Relaxed point defects in Sn3GeO8 (Immm)

Each is one defect in a periodic cell, named by the atoms that it adds and removes. Nearby atoms may have rearranged, and its site needn't be the most stable one. Unless it was free, the lattice is the bulk crystal's, which may come from another functional.

One interstitial Cd atom (CdGe8O64Sn24, charge +2), loosely relaxed in r2SCAN:
97
Lattice="6.2385 6.609 -6.627 6.2385 6.609 6.627 6.2385 -6.609 -6.627" pbc="T T T"
Sn 10.877 -0.003 -9.966
O 12.47 1.346 -9.915
Ge 12.363 3.27 -9.865
Sn 15.617 3.423 -9.799
O 13.884 3.33 -8.75
O 10.967 3.336 -8.663
O 7.869 -0.062 -7.913
O 10.833 -0.025 -7.912
Sn 7.763 -3.165 -6.77
O 9.373 -1.919 -6.72
Ge 9.352 -0.001 -6.673
O 9.337 1.861 -6.699
O 12.504 2.01 -6.692
O 15.586 4.666 -6.712
O 6.267 -4.556 -6.591
Sn 6.251 0.018 -6.639
Sn 12.453 0.025 -6.629
Sn 7.769 3.221 -6.625
Sn 10.908 3.21 -6.592
Sn 14.015 3.356 -6.628
O 6.26 4.628 -6.563
O 12.421 4.627 -6.564
O 9.342 4.397 -6.418
O 7.906 -0.027 -5.419
O 10.797 -0.001 -5.42
O 14.152 6.617 -5.407
O 17.018 6.628 -5.405
O 7.882 6.779 -5.28
O 10.736 6.86 -5.297
Ge 9.243 7.986 -5.183
O 8.092 -3.658 -4.749
O 4.762 3.274 -4.591
O 7.674 3.305 -4.561
O 11.013 3.292 -4.553
O 13.941 3.278 -4.594
O 4.758 -3.349 -4.546
O 6.302 -1.448 -3.53
Sn 4.719 -0.021 -3.453
O 6.26 1.338 -3.511
O 12.444 1.355 -3.498
O 9.348 -1.258 -3.377
Ge 6.234 3.256 -3.362
Ge 12.462 3.262 -3.366
O 6.168 5.225 -3.356
O 12.507 5.22 -3.379
Sn 7.789 0.016 -3.343
Sn 10.908 0.03 -3.348
O 3.115 1.254 -3.298
O 9.344 1.309 -3.35
Sn 9.345 3.293 -3.332
O 9.349 5.305 -3.316
O 15.59 5.273 -3.347
Sn 14.05 6.589 -3.341
O 9.352 7.896 -3.334
O 12.474 7.93 -3.298
O 15.578 7.91 -3.3
Sn 15.551 9.905 -3.31
O 3.112 -1.294 -3.232
Sn 7.71 6.473 -3.214
Sn 10.975 6.503 -3.248
O 4.796 3.272 -2.122
O 7.674 3.312 -2.089
O 11.029 3.309 -2.082
O 13.913 3.287 -2.141
O 11.055 9.933 -2.078
O 13.894 9.943 -2.079
O 5.012 0.04 -1.504
O 7.91 0.008 -1.279
O 10.779 0.019 -1.283
O 10.808 6.612 -1.256
O 7.897 6.619 -1.243
Cd 3.127 -0.394 -0.773
O 3.145 2.061 -0.201
Ge 9.345 0.022 -0.056
Sn 4.739 3.426 -0.093
O 9.345 8.603 -0.098
Sn 6.271 0.039 -0.005
Sn 12.412 0.035 -0.019
O 6.23 2.047 0.023
O 9.355 1.964 -0.024
Sn 7.81 3.304 -0.026
Sn 10.913 3.292 -0.011
O 12.433 4.637 0.043
O 6.292 4.651 -0.005
O 9.363 4.654 -0.015
Ge 9.355 6.626 -0.035
O 12.432 8.608 -0.039
Sn 10.919 9.955 0.004
O 7.92 6.627 1.184
O 10.788 6.625 1.178
O 4.656 3.135 2.01
O 7.689 3.284 2.046
O 6.166 5.213 3.116
Sn 7.742 6.596 3.188
Ge 6.237 3.276 3.268
Sn 9.358 9.871 3.266
O 7.478 6.676 5.147

One interstitial Cd atom (CdGe8O64Sn24), loosely relaxed in r2SCAN:
97
Lattice="6.2385 6.609 -6.627 6.2385 6.609 6.627 6.2385 -6.609 -6.627" pbc="T T T"
Sn 10.872 0.055 -9.959
O 12.477 1.361 -9.935
Ge 12.478 3.244 -9.917
Sn 9.37 3.281 -9.911
O 11.009 3.242 -8.67
O 13.947 3.241 -8.67
O 7.881 0.018 -7.874
O 10.811 -0.019 -7.888
O 9.406 4.686 -6.756
O 15.549 4.685 -6.757
O 9.363 1.954 -6.663
Sn 7.829 3.33 -6.705
O 6.239 -4.605 -6.586
Sn 7.784 -3.298 -6.61
O 6.239 -1.979 -6.586
Sn 6.239 0.038 -6.582
Ge 9.359 0.005 -6.645
O 6.239 2.046 -6.574
O 12.477 1.986 -6.618
Sn 10.92 3.283 -6.611
Sn 14.035 3.282 -6.612
O 6.239 4.617 -6.615
O 12.478 4.574 -6.635
O 9.299 -1.919 -6.51
Sn 12.479 6.542 -6.499
O 7.949 -0.018 -5.417
O 10.824 0 -5.39
O 7.913 6.584 -5.395
O 10.794 6.57 -5.366
O 14.162 6.571 -5.365
O 17.043 6.585 -5.395
O 4.594 3.474 -4.693
O 7.884 3.472 -4.693
O 4.772 -3.317 -4.537
O 7.705 -3.32 -4.537
O 11.027 3.296 -4.548
O 13.926 3.295 -4.548
O 6.239 0.978 -3.774
Ge 6.24 3.638 -3.81
Sn 4.647 -0.181 -3.384
Sn 7.831 -0.176 -3.381
O 6.239 5.43 -3.432
O 9.42 -1.345 -3.275
Sn 10.917 0.036 -3.325
O 3.17 1.276 -3.345
O 9.311 1.276 -3.345
O 12.477 1.362 -3.32
Sn 9.398 3.296 -3.271
Ge 12.477 3.304 -3.303
Sn 15.556 3.297 -3.273
O 9.37 5.318 -3.298
O 12.477 5.251 -3.344
O 15.584 5.319 -3.303
Sn 10.926 6.59 -3.289
Sn 14.028 6.591 -3.289
Sn 7.844 6.666 -3.333
O 9.401 7.919 -3.321
O 12.477 7.95 -3.341
O 15.554 7.919 -3.32
Sn 9.346 9.891 -3.284
O 6.24 -1.498 -3.248
O 11.038 9.894 -2.079
O 13.918 9.893 -2.079
Cd 6.224 2.037 -1.962
O 11.06 3.299 -2.047
O 13.894 3.299 -2.048
O 4.481 3.38 -1.861
O 7.987 3.367 -1.867
O 1.669 0.046 -1.258
O 10.809 0.044 -1.258
O 4.656 0.101 -1.27
O 7.825 0.099 -1.268
O 7.904 6.591 -1.262
O 10.836 6.63 -1.247
Sn 10.888 9.939 -0.078
Ge 3.123 0.026 -0.012
Ge 9.356 0.025 -0.013
Sn 12.478 0.011 -0.005
Sn 10.933 3.311 0.018
O 6.24 4.6 0.014
Sn 6.239 6.605 -0.016
Ge 9.357 6.613 -0.02
O 9.354 8.562 -0.034
O 3.102 1.954 0.117
O 9.378 1.953 0.116
Sn 4.61 3.387 0.133
Sn 7.867 3.382 0.129
O 9.415 4.688 0.108
O 6.238 2.012 0.189
O 7.894 6.609 1.236
O 10.767 6.587 1.208
O 4.785 3.333 2.127
O 7.694 3.333 2.125
Ge 6.24 3.319 3.329
O 6.24 5.287 3.338
Sn 7.801 6.647 3.302
O 9.296 5.264 3.355
